Relaxed crystal structures

Ca2TeCl2 (R-3m), relaxed in r2SCAN+rVV10:
{"group": "R-3m", "cell": {"a": 4.283, "c": 27.769}, "sites": [["Ca", "6c", 0, 0, 0.4026], ["Te", "3a", 0, 0, 0], ["Cl", "6c", 0, 0, 0.2182]]}

Ta2CCl2 (P-3m1), relaxed in r2SCAN+rVV10:
{"group": "P-3m1", "cell": {"a": 3.362, "c": 8.616}, "sites": [["Ta", "2d", "1/3", "2/3", 0.1154], ["C", "1a", 0, 0, 0], ["Cl", "2d", "2/3", "1/3", 0.3242]]}

W2CCl2 (P-3m1), relaxed in r2SCAN+rVV10:
{"group": "P-3m1", "cell": {"a": 3.374, "c": 8.422}, "sites": [["W", "2d", "1/3", "2/3", 0.1077], ["C", "1a", 0, 0, 0], ["Cl", "2d", "2/3", "1/3", 0.3194]]}
